Relaxed point defects in CuC2N3 (Cmcm)

Each is one defect in a periodic cell, named by the atoms that it adds and removes. Nearby atoms may have rearranged, and its site needn't be the most stable one. Unless it was free, the lattice is the bulk crystal's, which may come from another functional.

One interstitial Cu atom (C36Cu19N54, charge +1), loosely relaxed in r2SCAN+rVV10:
109
Lattice="5.0557 -8.6858 0 -5.0557 -8.6858 0 0 0 -15.6106" pbc="T T T"
Cu 1.638 -8.842 -15.565
Cu -1.685 -8.686 -15.568
Cu -3.283 -5.79 -15.559
Cu -0.089 -5.792 -15.56
Cu -1.687 -2.953 -15.566
Cu 0.051 -0.153 -15.564
Cu 3.368 -6.978 -15.2
N -1.689 -13.728 -14.137
N -0.142 -16.566 -14.03
N -3.461 -10.733 -14.017
N 0.079 -10.728 -14.002
N 1.82 -7.878 -14.034
N 1.705 -13.743 -13.923
N 3.364 -10.878 -13.937
N -1.688 -7.942 -13.932
N -0.03 -5.057 -13.924
C -1.694 -13.455 -12.984
C -0.024 -16.29 -12.884
C -3.418 -10.437 -12.881
C 0.026 -10.435 -12.866
C 1.691 -7.604 -12.889
C 1.682 -13.384 -12.807
C 3.359 -10.512 -12.823
C -1.694 -7.583 -12.815
C -0.017 -4.697 -12.807
N -1.704 -12.975 -11.801
N 0.065 -15.767 -11.729
N 1.649 -12.821 -11.653
N -3.384 -9.911 -11.714
N -0.025 -9.913 -11.698
N 3.35 -9.931 -11.676
N 1.583 -7.084 -11.735
N -1.702 -7.017 -11.664
N 0 -4.135 -11.653
C 0.026 -16.335 -10.575
C -1.695 -13.522 -10.641
C -3.368 -10.516 -10.58
C -0.027 -10.519 -10.565
C 1.637 -7.648 -10.579
C 1.67 -13.406 -10.509
C 3.356 -10.509 -10.526
C -1.695 -7.6 -10.519
C -0.006 -4.721 -10.509
N 0.02 -16.696 -9.463
N -1.69 -13.868 -9.519
N -3.345 -10.912 -9.479
N -0.042 -10.917 -9.464
N 1.651 -8.008 -9.467
N 1.679 -13.791 -9.402
N 3.359 -10.883 -9.416
N -1.69 -7.978 -9.41
N -0.006 -5.107 -9.402
Cu -1.684 -14.476 -7.811
Cu -0.024 -11.623 -7.816
Cu -1.685 -8.693 -7.761
Cu 1.702 -8.686 -7.805
Cu 5.041 -8.683 -7.798
Cu -3.354 -5.839 -7.759
Cu -0.02 -5.843 -7.759
Cu -1.694 -2.92 -7.769
Cu 1.7 -2.93 -7.832
N 1.686 -3.588 -6.162
N 0.008 -12.278 -6.147
N -1.678 -9.407 -6.114
N 1.707 -9.37 -6.147
N -3.365 -6.544 -6.107
N 0.003 -6.545 -6.109
N 3.376 -6.413 -6.104
N -1.684 -3.652 -6.131
N -0.012 -0.689 -6.143
C 0.038 -12.637 -5.034
C -1.675 -9.783 -5.005
C 1.702 -9.766 -5.045
C -3.365 -6.908 -4.993
C 0.014 -6.908 -4.995
C 3.38 -6.759 -4.982
C -1.678 -4.02 -5.019
C 1.666 -3.949 -5.05
C 0.002 -1.084 -5.041
N 0.107 -13.2 -3.879
N -1.669 -10.365 -3.856
N 1.712 -10.369 -3.911
N -1.668 -4.592 -3.869
N 1.614 -4.515 -3.895
N 0.006 -1.686 -3.906
N -3.372 -7.477 -3.84
N 0.037 -7.476 -3.843
N 3.389 -7.305 -3.821
C -0.002 -12.676 -2.726
C -1.674 -9.783 -2.71
C 1.659 -9.848 -2.743
C -3.354 -6.892 -2.697
C 0.003 -6.892 -2.699
C -1.676 -4.015 -2.723
C 1.706 -3.99 -2.74
C 0.047 -1.162 -2.738
C 3.379 -6.822 -2.641
N -0.129 -12.397 -1.582
N 1.606 -9.556 -1.607
N -1.677 -9.42 -1.595
N -3.34 -6.509 -1.589
N -0.021 -6.509 -1.591
N 1.823 -3.714 -1.595
N -1.679 -3.647 -1.609
N 0.094 -0.867 -1.602
N 3.374 -6.543 -1.489
Cu -1.683 -13.31 -0.429
Cu -3.433 -11.465 -0.048
Cu 0.055 -11.45 -0.039

One interstitial Cu atom (C36Cu19N54, charge +2, atomic moments summing to 1 μB), loosely relaxed in r2SCAN+rVV10:
109
Lattice="5.0557 -8.6858 0 -5.0557 -8.6858 0 0 0 -15.6106" pbc="T T T"
Cu -1.653 -8.597 -15.554
Cu -3.206 -5.797 -15.561
Cu -0.166 -5.792 -15.565
Cu -1.724 -3.003 -15.592
Cu 1.556 -8.926 -15.547
Cu 0.077 -0.241 -15.544
Cu 3.324 -7.046 -15.215
N -1.691 -13.783 -14.183
N 1.822 -7.911 -14.051
N -0.154 -16.596 -14.05
N 3.358 -10.889 -13.983
N -3.477 -10.675 -14.018
N 0.109 -10.678 -14
N 1.738 -13.743 -13.928
N -1.672 -7.905 -13.893
N -0.066 -5.05 -13.933
C -1.7 -13.508 -13.028
C -0.015 -16.312 -12.906
C 3.354 -10.514 -12.871
C -3.417 -10.425 -12.871
C 0.032 -10.43 -12.853
C 1.673 -7.63 -12.907
C 1.697 -13.384 -12.812
C -1.684 -7.568 -12.769
C -0.038 -4.691 -12.817
N 0.101 -15.79 -11.758
N -1.713 -13.046 -11.846
N 1.535 -7.111 -11.762
N 1.638 -12.821 -11.66
N -3.36 -9.938 -11.692
N -0.055 -9.944 -11.676
N 3.348 -9.92 -11.732
N 0.002 -4.127 -11.664
N -1.701 -7.017 -11.612
C -1.699 -13.566 -10.674
C 0.041 -16.343 -10.597
C -3.359 -10.544 -10.56
C 3.356 -10.49 -10.577
C 1.619 -7.657 -10.599
C 1.665 -13.399 -10.513
C -0.037 -10.548 -10.543
C -1.694 -7.603 -10.47
C -0.007 -4.707 -10.518
N 0.024 -16.691 -9.481
N -1.691 -13.895 -9.547
N -3.339 -10.939 -9.459
N 3.361 -10.857 -9.465
N 1.644 -7.999 -9.482
N 1.672 -13.776 -9.403
N -0.048 -10.941 -9.441
N -1.69 -7.985 -9.362
N -0.003 -5.086 -9.408
Cu -1.684 -14.474 -7.819
Cu -3.349 -11.614 -7.796
Cu -0.026 -11.613 -7.777
Cu 1.682 -8.674 -7.818
Cu -3.365 -5.81 -7.755
Cu -0.007 -5.797 -7.757
Cu -1.684 -2.904 -7.825
Cu -0.001 -0.004 -7.821
Cu -1.688 -8.681 -7.708
N 1.719 -9.342 -6.151
N -1.683 -3.638 -6.182
N -0.017 -0.665 -6.151
N 0.025 -12.278 -6.117
N -1.676 -9.437 -6.074
N -3.368 -6.543 -6.112
N 0.01 -6.539 -6.118
N 3.378 -6.39 -6.094
N 1.673 -3.592 -6.132
C 1.715 -9.741 -5.051
C -1.678 -4.01 -5.071
C -0.005 -1.063 -5.05
C 0.059 -12.63 -5.003
C -1.672 -9.798 -4.961
C -3.362 -6.908 -4.998
C 0.016 -6.903 -5.004
C 3.385 -6.72 -4.967
C 1.651 -3.947 -5.018
N 1.739 -10.349 -3.921
N 0.042 -7.47 -3.851
N -1.67 -4.585 -3.923
N 1.584 -4.504 -3.859
N -0.013 -1.671 -3.919
N 0.151 -13.182 -3.843
N -1.665 -10.366 -3.804
N -3.371 -7.478 -3.846
N 3.399 -7.244 -3.797
C -1.685 -4.025 -2.77
C 0.016 -12.665 -2.696
C 1.653 -9.863 -2.743
C -1.67 -9.773 -2.666
C -3.331 -6.901 -2.7
C -0.015 -6.893 -2.706
C 1.698 -3.984 -2.71
C 0.046 -1.183 -2.741
C 3.385 -6.792 -2.611
N -0.131 -12.388 -1.551
N 1.577 -9.615 -1.597
N -1.673 -9.4 -1.553
N -3.303 -6.526 -1.588
N -0.055 -6.518 -1.595
N -1.697 -3.679 -1.648
N 1.834 -3.706 -1.565
N 0.107 -0.933 -1.593
N 3.375 -6.528 -1.453
Cu -1.652 -13.261 -0.42
Cu -3.468 -11.38 -0.065
Cu 0.129 -11.365 -0.055

N in place of one Cu atom (C36Cu17N55, charge +2, atomic moments summing to 1.8 μB), loosely relaxed in r2SCAN+rVV10:
108
Lattice="5.0557 -8.6858 0 -5.0557 -8.6858 0 0 0 -15.6106" pbc="T T T"
Cu -3.443 -5.928 -15.6
Cu 3.446 -5.921 -15.598
N -0.001 -15.577 -14.939
N -1.921 -13.645 -14.07
N 1.907 -13.64 -14.078
N -1.704 -7.942 -14.06
N 1.693 -7.946 -14.058
N -0.006 -5.095 -14.072
N -0.005 -10.773 -14.024
N -3.4 -10.706 -14.004
N 3.4 -10.706 -14.008
N -0.003 -15.831 -13.744
C 1.774 -13.325 -12.952
C -0.008 -4.72 -12.962
C -1.791 -13.329 -12.944
C -3.418 -10.43 -12.863
C -0.01 -10.446 -12.898
C 3.404 -10.428 -12.867
C -1.712 -7.588 -12.94
C 1.694 -7.592 -12.939
C -0.001 -16.282 -12.609
N -1.657 -12.817 -11.78
N 1.637 -12.816 -11.787
N -1.742 -7.022 -11.79
N 1.715 -7.024 -11.789
N -0.011 -4.15 -11.809
N -3.393 -9.959 -11.672
N 3.354 -9.959 -11.676
N -0.018 -9.901 -11.737
N -0.013 -15.892 -11.389
C -0.007 -4.737 -10.664
C -1.697 -13.397 -10.635
C 1.684 -13.395 -10.642
C -3.389 -10.586 -10.552
C 3.37 -10.584 -10.556
C -0.009 -10.486 -10.594
C -1.714 -7.596 -10.639
C 1.698 -7.598 -10.638
C -0.006 -16.514 -10.269
N -0.005 -5.115 -9.555
N -1.689 -13.775 -9.525
N 1.682 -13.773 -9.532
N -3.378 -10.993 -9.453
N 3.371 -10.992 -9.457
N -0.003 -10.866 -9.485
N -1.702 -7.962 -9.526
N 1.694 -7.964 -9.525
N -0.006 -16.847 -9.142
Cu -1.69 -8.687 -7.879
Cu 1.694 -8.689 -7.875
Cu -0.005 -5.821 -7.9
Cu 3.34 -5.751 -7.855
Cu -3.339 -5.739 -7.856
Cu -0.003 -11.58 -7.834
Cu -1.677 -3.056 -7.82
Cu 1.68 -3.058 -7.817
Cu 0.001 -0.12 -7.468
N 0.006 -12.313 -6.189
N -1.69 -9.417 -6.24
N 1.706 -9.42 -6.234
N -3.367 -6.488 -6.215
N 0.002 -6.527 -6.242
N 3.374 -6.49 -6.212
N -1.677 -3.677 -6.13
N 1.687 -3.679 -6.13
N 0.007 -0.744 -5.774
C 0.008 -12.678 -5.076
C -1.699 -9.793 -5.13
C 1.719 -9.795 -5.124
C -3.362 -6.868 -5.106
C 0.007 -6.907 -5.133
C 3.378 -6.871 -5.102
C -1.686 -4.032 -5.013
C 1.705 -4.036 -5.013
C 0.011 -1.06 -4.645
N -1.723 -10.371 -3.982
N 1.751 -10.372 -3.976
N -3.343 -7.456 -3.965
N 0.015 -7.491 -3.989
N 3.375 -7.46 -3.962
N 0.013 -13.247 -3.922
N -1.656 -4.591 -3.857
N 1.686 -4.596 -3.857
N 0.019 -1.621 -3.5
C 0.008 -12.664 -2.776
C -1.688 -9.804 -2.832
C 1.703 -9.806 -2.826
C -3.354 -6.923 -2.801
C 0.007 -6.942 -2.83
C 3.366 -6.928 -2.798
C -1.758 -4.039 -2.706
C 1.775 -4.042 -2.706
C 0.008 -1.412 -2.264
N 0.005 -12.279 -1.668
N -1.675 -9.45 -1.712
N 1.682 -9.452 -1.707
N -3.312 -6.582 -1.68
N 0.002 -6.605 -1.707
N 3.309 -6.589 -1.677
N -1.856 -3.688 -1.587
N 1.864 -3.69 -1.587
N 0.002 -1.493 -1.066
Cu 0 -11.429 -0.081
Cu -3.548 -11.264 -0.143
Cu 3.548 -11.261 -0.149
Cu -1.602 -8.683 -0.085
Cu 1.598 -8.692 -0.079
Cu -0.001 -5.915 -0.054

N in place of one Cu atom (C36Cu17N55, charge -2), loosely relaxed in r2SCAN+rVV10:
108
Lattice="5.0557 -8.6858 0 -5.0557 -8.6858 0 0 0 -15.6106" pbc="T T T"
Cu 1.646 -14.54 -15.59
Cu -2.692 -8.448 -15.483
Cu -0.045 -5.727 -15.519
N 0.553 -16.283 -14.964
N -1.477 -14.015 -14.328
N 0.019 -10.964 -14.173
N 1.842 -8.018 -14.176
N 1.86 -13.624 -14.025
N 3.387 -10.771 -13.998
N -3.502 -10.652 -13.861
N -1.668 -7.968 -13.901
N 0.07 -5.018 -13.875
N 0.399 -16.269 -13.72
C -1.536 -13.6 -13.229
C 0.027 -10.543 -13.083
C 1.82 -7.636 -13.069
C 1.809 -13.318 -12.895
C 3.403 -10.453 -12.871
C -1.627 -7.631 -12.775
C 0.086 -4.672 -12.758
C -3.383 -10.44 -12.714
C 0.134 -16.448 -12.567
N -1.615 -12.969 -12.104
N 0.065 -9.941 -11.947
N 1.792 -7.053 -11.926
N 1.767 -12.779 -11.725
N 3.395 -9.934 -11.694
N -1.513 -7.098 -11.601
N 0.106 -4.13 -11.59
N -3.191 -10.022 -11.512
N 0.221 -15.824 -11.384
C -1.625 -13.461 -10.921
C 0.007 -10.511 -10.8
C 1.732 -7.617 -10.777
C 1.745 -13.378 -10.592
C 3.406 -10.516 -10.558
C -1.622 -7.666 -10.461
C 0.081 -4.741 -10.464
C -3.297 -10.603 -10.383
C 0.071 -16.352 -10.248
N -1.677 -13.717 -9.775
N -0.037 -10.875 -9.687
N 1.669 -7.973 -9.662
N 1.752 -13.723 -9.47
N 3.421 -10.873 -9.44
N 0.067 -5.143 -9.363
N -3.34 -10.963 -9.265
N -1.673 -8.028 -9.343
N -0.023 -16.635 -9.097
Cu -1.714 -14.374 -8.097
Cu -0.098 -11.573 -8.035
Cu 1.605 -8.686 -8.018
Cu -3.408 -5.873 -7.888
Cu -1.584 -2.872 -7.784
Cu -1.696 -8.704 -7.67
Cu 0.055 -5.872 -7.724
Cu 1.677 -2.908 -7.584
Cu -0.038 -0.085 -7.502
N -0.07 -12.246 -6.376
N 1.598 -9.389 -6.369
N 3.291 -6.382 -6.429
N -3.427 -6.559 -6.229
N -1.637 -3.602 -6.144
N -1.701 -9.373 -5.987
N 0.009 -6.51 -6.048
N 1.658 -3.571 -5.908
N -0.045 -0.774 -5.848
C -0.076 -12.634 -5.27
C 1.591 -9.77 -5.261
C 3.244 -6.798 -5.33
C -3.448 -6.88 -5.101
C -1.692 -3.994 -5.041
C -1.739 -9.693 -4.857
C -0.034 -6.871 -4.934
C 1.682 -3.966 -4.804
C -0.077 -1.086 -4.717
N 3.142 -7.427 -4.223
N -0.088 -13.237 -4.14
N 1.571 -10.361 -4.123
N -3.497 -7.411 -3.936
N -1.762 -4.588 -3.906
N -0.096 -7.442 -3.789
N -1.725 -10.224 -3.691
N 1.723 -4.566 -3.67
N -0.12 -1.66 -3.582
C -0.087 -12.702 -2.97
C 1.611 -9.804 -2.965
C 3.372 -7 -3.025
C -3.405 -6.763 -2.822
C -1.779 -3.993 -2.758
C -1.937 -9.644 -2.554
C -0.056 -6.866 -2.64
C 1.676 -3.98 -2.517
C -0.139 -1.291 -2.354
N 3.546 -6.791 -1.885
N -0.083 -12.374 -1.848
N 1.649 -9.46 -1.847
N -3.328 -6.309 -1.749
N -1.82 -3.609 -1.653
N -2.132 -9.267 -1.459
N -0.036 -6.488 -1.533
N 1.634 -3.573 -1.418
N -0.176 -1.264 -1.17
Cu -0.007 -11.767 -0.165
Cu 1.84 -8.759 -0.203
Cu -0.999 -15.192 -0.131
Cu 3.463 -11.289 -0.13
Cu 1.314 -2.37 -0.024

N in place of one Cu atom (C36Cu17N55, charge +3, atomic moments summing to 1.1 μB), loosely relaxed in r2SCAN+rVV10:
108
Lattice="5.0557 -8.6858 0 -5.0557 -8.6858 0 0 0 -15.6106" pbc="T T T"
Cu 1.581 -14.626 -15.589
Cu 3.462 -5.948 -15.586
N -0.002 -15.61 -14.937
N -1.91 -13.64 -14.08
N 1.899 -13.632 -14.087
N -1.671 -7.925 -14.067
N 1.658 -7.93 -14.065
N -0.003 -5.074 -14.082
N -3.371 -10.706 -14.016
N -0.002 -10.75 -14.039
N 3.37 -10.703 -14.024
N -0.003 -15.843 -13.725
C -1.778 -13.33 -12.953
C 1.763 -13.327 -12.958
C -0.006 -4.706 -12.969
C -3.402 -10.432 -12.875
C -0.009 -10.437 -12.907
C 3.389 -10.43 -12.883
C -1.688 -7.578 -12.944
C 1.67 -7.582 -12.943
C -0.004 -16.191 -12.57
N -1.644 -12.826 -11.787
N 1.621 -12.828 -11.791
N -1.737 -7.018 -11.792
N 1.711 -7.02 -11.792
N -0.011 -4.142 -11.814
N -3.382 -9.954 -11.687
N 3.351 -9.955 -11.694
N -0.019 -9.903 -11.742
N -0.009 -15.905 -11.342
C -0.008 -4.73 -10.67
C -1.695 -13.401 -10.64
C 1.679 -13.402 -10.645
C -3.383 -10.578 -10.566
C 3.366 -10.578 -10.572
C -0.009 -10.484 -10.598
C -1.707 -7.592 -10.641
C 1.693 -7.594 -10.641
C -0.004 -16.502 -10.216
N -0.007 -5.111 -9.562
N -1.685 -13.781 -9.53
N 1.673 -13.783 -9.535
N -3.374 -10.987 -9.467
N 3.362 -10.988 -9.474
N -0.003 -10.86 -9.487
N -1.703 -7.957 -9.528
N 1.695 -7.959 -9.527
N 0 -16.834 -9.089
Cu -1.673 -8.688 -7.881
Cu 1.674 -8.689 -7.877
Cu -0.013 -5.854 -7.921
Cu -3.356 -5.77 -7.863
Cu 3.349 -5.769 -7.86
Cu 0.001 -11.568 -7.833
Cu -1.678 -3.05 -7.836
Cu 1.677 -3.048 -7.829
Cu 0.015 -0.032 -7.391
N 0.001 -6.534 -6.252
N 0.005 -12.322 -6.196
N -1.685 -9.422 -6.242
N 1.696 -9.423 -6.236
N -3.369 -6.506 -6.218
N 3.377 -6.505 -6.217
N -1.686 -3.674 -6.147
N 1.699 -3.677 -6.143
N 0.01 -0.732 -5.731
C 0.008 -12.685 -5.081
C -1.697 -9.792 -5.13
C 1.71 -9.792 -5.124
C -3.361 -6.873 -5.103
C 0.007 -6.907 -5.14
C 3.376 -6.874 -5.103
C -1.695 -4.022 -5.027
C 1.713 -4.025 -5.023
C 0.014 -1.053 -4.604
N -1.726 -10.366 -3.981
N 1.748 -10.367 -3.976
N -3.33 -7.451 -3.96
N 0.016 -7.484 -3.993
N 3.36 -7.454 -3.96
N 0.013 -13.253 -3.927
N -1.648 -4.57 -3.867
N 1.676 -4.574 -3.863
N 0.021 -1.618 -3.464
C 0.009 -12.666 -2.783
C -1.676 -9.805 -2.829
C 1.683 -9.809 -2.824
C -3.351 -6.92 -2.798
C 0.01 -6.939 -2.833
C 3.363 -6.924 -2.798
C -1.774 -4.034 -2.714
C 1.794 -4.037 -2.71
C 0.013 -1.469 -2.227
N 0.006 -12.28 -1.676
N -1.658 -9.46 -1.707
N 1.655 -9.467 -1.7
N -3.304 -6.579 -1.677
N 0.005 -6.611 -1.706
N 3.304 -6.586 -1.676
N -1.894 -3.701 -1.59
N 1.91 -3.703 -1.586
N 0.01 -1.587 -1.03
Cu 3.538 -11.277 -0.154
Cu -0.003 -11.424 -0.092
Cu -3.518 -11.288 -0.144
Cu -1.532 -8.687 -0.083
Cu 1.515 -8.717 -0.069
Cu -0.002 -5.926 -0.052

N in place of one Cu atom (C36Cu17N55, charge +1, atomic moments summing to 0.9 μB), loosely relaxed in r2SCAN+rVV10:
108
Lattice="5.0557 -8.6858 0 -5.0557 -8.6858 0 0 0 -15.6106" pbc="T T T"
Cu -3.392 -5.92 -15.588
Cu 3.374 -5.935 -15.58
N -0.002 -15.522 -14.916
N -1.712 -7.962 -14.052
N 1.701 -7.962 -14.05
N -0.006 -5.107 -14.065
N -1.942 -13.653 -14.039
N 1.93 -13.645 -14.047
N -0.006 -10.807 -14.01
N -3.412 -10.71 -14.007
N 3.416 -10.701 -14.012
N -0.003 -15.817 -13.745
C -0.008 -4.725 -12.959
C -1.805 -13.327 -12.919
C 1.789 -13.322 -12.927
C -0.011 -10.465 -12.889
C -3.417 -10.434 -12.866
C 3.407 -10.429 -12.87
C -1.718 -7.598 -12.936
C 1.701 -7.599 -12.934
C -0.005 -16.371 -12.633
N -1.664 -12.806 -11.758
N 1.641 -12.804 -11.765
N -1.735 -7.023 -11.79
N 1.709 -7.024 -11.788
N -0.012 -4.149 -11.809
N -3.383 -9.963 -11.674
N 3.343 -9.964 -11.677
N -0.019 -9.906 -11.734
N -0.014 -15.859 -11.432
C -0.008 -4.733 -10.663
C -1.691 -13.392 -10.616
C 1.676 -13.392 -10.623
C -3.382 -10.587 -10.554
C 3.364 -10.588 -10.557
C -0.009 -10.491 -10.59
C -1.717 -7.596 -10.639
C 1.701 -7.597 -10.637
C -0.009 -16.504 -10.317
N -0.006 -5.109 -9.553
N -1.689 -13.768 -9.506
N 1.678 -13.768 -9.513
N -3.378 -10.99 -9.453
N 3.371 -10.992 -9.456
N -0.002 -10.868 -9.481
N -1.704 -7.963 -9.526
N 1.696 -7.965 -9.525
N -0.006 -16.849 -9.192
Cu -1.699 -8.686 -7.881
Cu 1.696 -8.688 -7.877
Cu -3.361 -5.774 -7.857
Cu 0 -5.791 -7.889
Cu 3.362 -5.783 -7.855
Cu -0.001 -11.581 -7.834
Cu -1.677 -3.04 -7.814
Cu 1.676 -3.039 -7.812
Cu 0 -0.156 -7.519
N 0.007 -12.312 -6.19
N -1.686 -9.41 -6.24
N 1.701 -9.413 -6.235
N -3.371 -6.489 -6.205
N 0.003 -6.518 -6.243
N 3.38 -6.491 -6.201
N -1.666 -3.667 -6.129
N 1.676 -3.668 -6.13
N 0.007 -0.741 -5.808
C 0.009 -12.68 -5.078
C -1.698 -9.787 -5.131
C 1.718 -9.789 -5.125
C -3.36 -6.869 -5.096
C 0.009 -6.901 -5.135
C 3.378 -6.871 -5.092
C -1.68 -4.03 -5.016
C 1.698 -4.034 -5.018
C 0.011 -1.052 -4.677
N -1.716 -10.368 -3.985
N 1.745 -10.369 -3.979
N -3.342 -7.458 -3.956
N 0.016 -7.489 -3.993
N 3.376 -7.461 -3.952
N 0.015 -13.253 -3.926
N -1.67 -4.6 -3.863
N 1.704 -4.606 -3.867
N 0.023 -1.618 -3.533
C 0.008 -12.67 -2.78
C -1.693 -9.803 -2.833
C 1.708 -9.803 -2.827
C -3.342 -6.921 -2.792
C 0.007 -6.937 -2.834
C 3.355 -6.924 -2.788
C -1.737 -4.034 -2.714
C 1.758 -4.038 -2.717
C 0.007 -1.36 -2.299
N 0.004 -12.284 -1.673
N -1.686 -9.453 -1.713
N 1.69 -9.452 -1.708
N -3.303 -6.581 -1.672
N 0.002 -6.594 -1.713
N 3.301 -6.585 -1.668
N -1.81 -3.669 -1.599
N 1.823 -3.672 -1.602
N 0.001 -1.415 -1.101
Cu 3.564 -11.244 -0.155
Cu -0.005 -11.499 -0.053
Cu -3.552 -11.26 -0.148
Cu -1.631 -8.736 -0.064
Cu 1.623 -8.728 -0.064
Cu -0.004 -5.905 -0.059

N in place of one Cu atom (C36Cu17N55, charge -1, atomic moments summing to 0.8 μB), loosely relaxed in r2SCAN+rVV10:
108
Lattice="5.0557 -8.6858 0 -5.0557 -8.6858 0 0 0 -15.6106" pbc="T T T"
Cu -2.789 -8.39 -15.514
Cu 0.01 -5.686 -15.54
N 0.534 -16.252 -14.964
N -1.425 -14.023 -14.266
N 0.025 -10.934 -14.188
N 1.831 -8.036 -14.184
N 1.874 -13.617 -13.998
N 3.388 -10.782 -14.002
N -3.501 -10.663 -13.859
N -1.787 -7.939 -13.929
N 0.093 -5.012 -13.883
N 0.335 -16.258 -13.734
C -1.51 -13.58 -13.183
C 0.033 -10.528 -13.091
C 1.807 -7.647 -13.079
C 1.827 -13.301 -12.872
C 3.411 -10.464 -12.876
C -1.681 -7.626 -12.802
C 0.103 -4.674 -12.763
C -3.38 -10.452 -12.711
C 0.172 -16.473 -12.562
N -1.598 -12.944 -12.066
N 0.069 -9.935 -11.952
N 1.794 -7.056 -11.94
N 1.78 -12.769 -11.703
N 3.423 -9.939 -11.7
N -1.515 -7.113 -11.63
N 0.119 -4.137 -11.594
N -3.195 -10.027 -11.511
N 0.114 -15.851 -11.399
C -1.636 -13.439 -10.883
C 0.008 -10.501 -10.802
C 1.732 -7.616 -10.788
C 1.763 -13.373 -10.572
C 3.416 -10.525 -10.564
C -1.611 -7.684 -10.486
C 0.089 -4.742 -10.464
C -3.299 -10.61 -10.381
C 0.038 -16.424 -10.258
N -1.692 -13.714 -9.744
N -0.038 -10.861 -9.688
N 1.672 -7.97 -9.673
N 1.757 -13.754 -9.464
N 3.422 -10.887 -9.448
N -1.654 -8.046 -9.369
N 0.069 -5.137 -9.36
N -3.345 -10.969 -9.263
N -0.015 -16.749 -9.127
Cu -1.763 -14.329 -8.057
Cu -0.103 -11.568 -8.045
Cu 1.59 -8.696 -8.034
Cu -3.346 -5.847 -7.854
Cu -1.604 -2.893 -7.795
Cu -1.654 -8.727 -7.693
Cu 0.07 -5.817 -7.702
Cu 1.657 -2.926 -7.589
Cu -0.031 -0.133 -7.497
N -0.083 -12.243 -6.385
N 1.598 -9.386 -6.378
N 3.283 -6.376 -6.416
N -3.415 -6.548 -6.211
N -1.652 -3.607 -6.154
N -1.697 -9.367 -6.004
N 0.012 -6.503 -6.046
N 1.647 -3.583 -5.919
N -0.058 -0.764 -5.823
C -0.085 -12.633 -5.279
C 1.585 -9.771 -5.271
C 3.252 -6.796 -5.32
C -3.438 -6.872 -5.085
C -1.707 -3.998 -5.051
C -1.743 -9.684 -4.875
C -0.033 -6.867 -4.933
C 1.677 -3.978 -4.816
C -0.087 -1.077 -4.691
N 3.151 -7.422 -4.209
N -0.096 -13.233 -4.146
N 1.559 -10.364 -4.134
N -3.496 -7.399 -3.917
N -1.779 -4.587 -3.912
N -0.101 -7.438 -3.786
N -1.755 -10.211 -3.704
N 1.728 -4.577 -3.68
N -0.135 -1.641 -3.552
C -0.082 -12.696 -2.978
C 1.598 -9.817 -2.972
C 3.437 -7.026 -3.021
C -3.383 -6.762 -2.804
C -1.788 -3.995 -2.763
C -1.959 -9.631 -2.572
C -0.044 -6.861 -2.639
C 1.681 -4 -2.525
C -0.129 -1.297 -2.321
N -0.07 -12.366 -1.856
N 1.632 -9.481 -1.85
N 3.655 -6.841 -1.884
N -3.289 -6.324 -1.725
N -1.825 -3.617 -1.655
N -2.153 -9.251 -1.477
N -0.012 -6.478 -1.534
N 1.641 -3.609 -1.42
N -0.141 -1.289 -1.134
Cu -0.003 -11.714 -0.19
Cu 1.772 -8.834 -0.182
Cu -1.023 -15.112 -0.127
Cu 3.453 -11.295 -0.136
Cu 1.736 -14.384 -0.022
Cu 1.311 -2.432 -0.008
